Relaxed surfaces of ZrCaCu2O4 (Pbcm)

Miller indices refer to the conventional cell with roughly a = 6.8 Å, b = 5.8 Å, c = 11.6 Å. A slab's termination, or an adsorbate's site, needn't be the most stable one. Unless it was free, the lattice is the bulk crystal's, which may come from another functional.

A (010) slab (8 Ca, 16 Cu, 32 O and 8 Zr atoms), relaxed in r2SCAN:
64
Lattice="6.8973 0 0 0 11.449 0 0 0 25.8891" pbc="T T F"
O 0.683 1.033 7.695
O 4.452 1.077 7.717
O 4.452 4.647 7.717
O 0.683 4.691 7.695
Cu 0.588 2.862 7.766
Cu 4.573 2.862 7.765
Ca 2.578 0.115 8.501
Ca 2.578 5.61 8.501
Zr 6.003 0.314 8.688
Zr 6.003 5.41 8.688
O 4.532 6.787 9.331
O 4.532 10.386 9.331
Cu 4.582 8.587 9.405
O 0.679 6.761 9.622
O 0.679 10.412 9.622
Cu 0.596 8.587 9.76
O 2.389 1.034 10.62
O 6.115 1.046 10.579
Cu 2.349 2.862 10.61
Cu 6.17 2.862 10.58
O 2.389 4.69 10.62
O 6.115 4.679 10.579
Zr 0.899 5.815 11.495
Ca 4.275 5.874 11.471
Ca 4.275 11.299 11.471
Zr 0.899 11.359 11.495
O 2.407 6.789 12.432
O 2.407 10.384 12.432
Cu 2.29 8.587 12.455
O 6.172 6.77 12.571
Cu 6.268 8.587 12.566
O 6.172 10.404 12.571
O 0.726 1.045 13.318
Cu 0.63 2.862 13.323
O 0.726 4.679 13.318
Cu 4.607 2.862 13.434
O 4.49 1.065 13.457
O 4.49 4.66 13.457
Ca 2.623 0.15 14.418
Zr 5.999 0.09 14.394
Ca 2.623 5.575 14.418
Zr 5.999 5.634 14.394
O 0.782 6.77 15.311
O 4.508 6.759 15.269
Cu 0.728 8.587 15.31
Cu 4.548 8.587 15.279
O 0.782 10.403 15.311
O 4.508 10.415 15.269
Cu 6.302 2.862 16.129
O 6.218 1.037 16.267
O 6.218 4.688 16.267
Cu 2.315 2.862 16.484
O 2.365 1.063 16.558
O 2.365 4.662 16.558
Zr 0.895 6.039 17.201
Zr 0.895 11.135 17.201
Ca 4.319 5.839 17.388
Ca 4.319 11.334 17.388
Cu 2.325 8.587 18.124
Cu 6.309 8.587 18.124
O 2.445 6.802 18.172
O 6.214 6.758 18.194
O 2.445 10.372 18.172
O 6.214 10.416 18.194

A (100) slab (8 Ca, 16 Cu, 32 O and 8 Zr atoms), relaxed in r2SCAN:
64
Lattice="5.8387 0 0 0 11.449 0 0 0 27.1199" pbc="T T F"
Ca 1.46 0 7.633
Ca 1.46 5.724 7.633
O 5.348 1.074 7.779
O 5.348 4.651 7.779
O 3.41 6.798 7.779
O 3.41 10.375 7.779
Cu 5.376 2.862 7.902
Cu 3.382 8.587 7.902
Zr 4.379 0 9.171
Zr 4.379 5.724 9.171
O 2.498 1.041 9.357
Cu 2.456 2.862 9.448
O 2.498 4.683 9.357
O 0.422 6.766 9.357
Cu 0.463 8.587 9.448
O 0.422 10.408 9.357
O 5.441 1.029 10.843
Cu 5.461 2.862 10.771
O 5.441 4.696 10.843
O 3.317 6.753 10.843
Cu 3.297 8.587 10.771
O 3.317 10.42 10.843
Zr 1.46 0 11.015
Zr 1.46 5.724 11.015
Cu 2.323 2.862 12.449
Cu 0.596 8.587 12.449
O 2.325 1.061 12.519
O 2.325 4.663 12.519
O 0.594 6.786 12.519
O 0.594 10.388 12.519
Ca 4.379 0 12.693
Ca 4.379 5.724 12.693
Ca 1.46 0 14.427
Ca 1.46 5.724 14.427
O 5.244 1.061 14.601
O 5.244 4.663 14.601
O 3.514 6.786 14.601
O 3.514 10.388 14.601
Cu 5.243 2.862 14.671
Cu 3.515 8.587 14.671
Zr 4.379 0 16.105
Zr 4.379 5.724 16.105
O 2.522 1.029 16.277
Cu 2.541 2.862 16.349
O 2.522 4.696 16.277
O 0.398 6.753 16.277
Cu 0.378 8.587 16.349
O 0.398 10.42 16.277
Cu 5.375 2.862 17.672
Cu 3.383 8.587 17.672
O 5.417 1.041 17.763
O 5.417 4.683 17.763
O 3.341 6.766 17.763
O 3.341 10.408 17.763
Zr 1.46 0 17.949
Zr 1.46 5.724 17.949
Cu 2.456 2.862 19.218
Cu 0.463 8.587 19.218
O 2.429 1.074 19.341
O 2.429 4.651 19.341
O 0.49 6.798 19.341
O 0.49 10.375 19.341
Ca 4.379 0 19.487
Ca 4.379 5.724 19.487

A (110) slab (12 Ca, 24 Cu, 48 O and 12 Zr atoms), relaxed in r2SCAN:
96
Lattice="9.0367 0 0 0 11.449 0 0 0 28.1425" pbc="T T F"
O 4.647 6.782 7.707
O 4.647 10.391 7.707
Cu 4.555 8.587 7.808
Ca 6.646 5.737 8.049
Ca 6.646 11.437 8.049
O 8.543 1.078 8.535
O 8.543 4.646 8.535
Cu 8.574 2.862 8.652
O 1.63 6.787 8.915
O 1.63 10.387 8.915
Cu 1.706 8.587 9.003
Zr 3.539 6.007 9.19
Zr 3.539 11.167 9.19
O 5.14 1.059 9.359
Cu 5.149 2.862 9.419
O 5.14 4.666 9.359
O 7.564 6.781 9.822
O 7.564 10.393 9.822
Cu 7.58 8.587 9.919
Zr 0.288 0.059 10.061
Zr 0.288 5.665 10.061
O 2.216 1.041 10.329
O 2.216 4.683 10.329
Cu 2.165 2.862 10.362
Cu 4.118 8.587 10.818
O 4.171 6.79 10.882
O 4.171 10.384 10.882
Ca 6.152 0.09 11.315
Ca 6.152 5.634 11.315
O 8.255 1.04 11.672
Cu 8.307 2.862 11.668
O 8.255 4.684 11.672
Cu 0.793 8.587 11.943
O 0.825 6.752 11.977
O 0.825 10.421 11.977
Ca 2.908 0.098 12.434
Ca 2.908 5.627 12.434
O 4.935 1.073 12.99
Cu 4.994 2.862 13.038
O 4.935 4.652 12.99
O 6.852 6.754 13.291
Cu 6.885 8.587 13.3
O 6.852 10.42 13.291
Zr 8.77 5.753 13.493
Zr 8.77 11.421 13.493
O 1.431 1.058 13.883
Cu 1.386 2.862 13.862
O 1.431 4.667 13.883
O 3.833 6.782 14.259
Cu 3.878 8.587 14.28
O 3.833 10.391 14.259
Zr 5.531 0.028 14.65
Zr 5.531 5.696 14.65
Cu 7.416 2.862 14.842
O 7.449 1.029 14.851
O 7.449 4.695 14.851
Cu 0.27 8.587 15.104
O 0.329 6.797 15.152
O 0.329 10.376 15.152
Ca 2.356 5.822 15.709
Ca 2.356 11.351 15.709
O 4.44 1.028 16.165
Cu 4.471 2.862 16.199
O 4.44 4.697 16.165
O 6.046 6.765 16.471
Cu 5.994 8.587 16.474
O 6.046 10.409 16.471
Ca 8.149 5.815 16.827
Ca 8.149 11.359 16.827
O 1.093 1.065 17.26
Cu 1.146 2.862 17.324
O 1.093 4.659 17.26
O 3.049 6.766 17.814
Cu 3.099 8.587 17.781
O 3.049 10.408 17.814
Zr 4.976 5.784 18.082
Zr 4.976 11.39 18.082
Cu 6.721 2.862 18.223
O 6.737 1.056 18.32
O 6.737 4.668 18.32
Cu 0.116 8.587 18.724
O 0.125 6.783 18.783
O 0.125 10.39 18.783
Zr 1.726 0.282 18.953
Zr 1.726 5.442 18.953
Cu 3.558 2.862 19.14
O 3.634 1.062 19.228
O 3.634 4.662 19.228
Cu 5.727 8.587 19.491
O 5.759 6.803 19.608
O 5.759 10.371 19.608
Ca 7.655 0.012 20.094
Ca 7.655 5.712 20.094
Cu 0.71 2.862 20.335
O 0.617 1.058 20.436
O 0.617 4.667 20.436
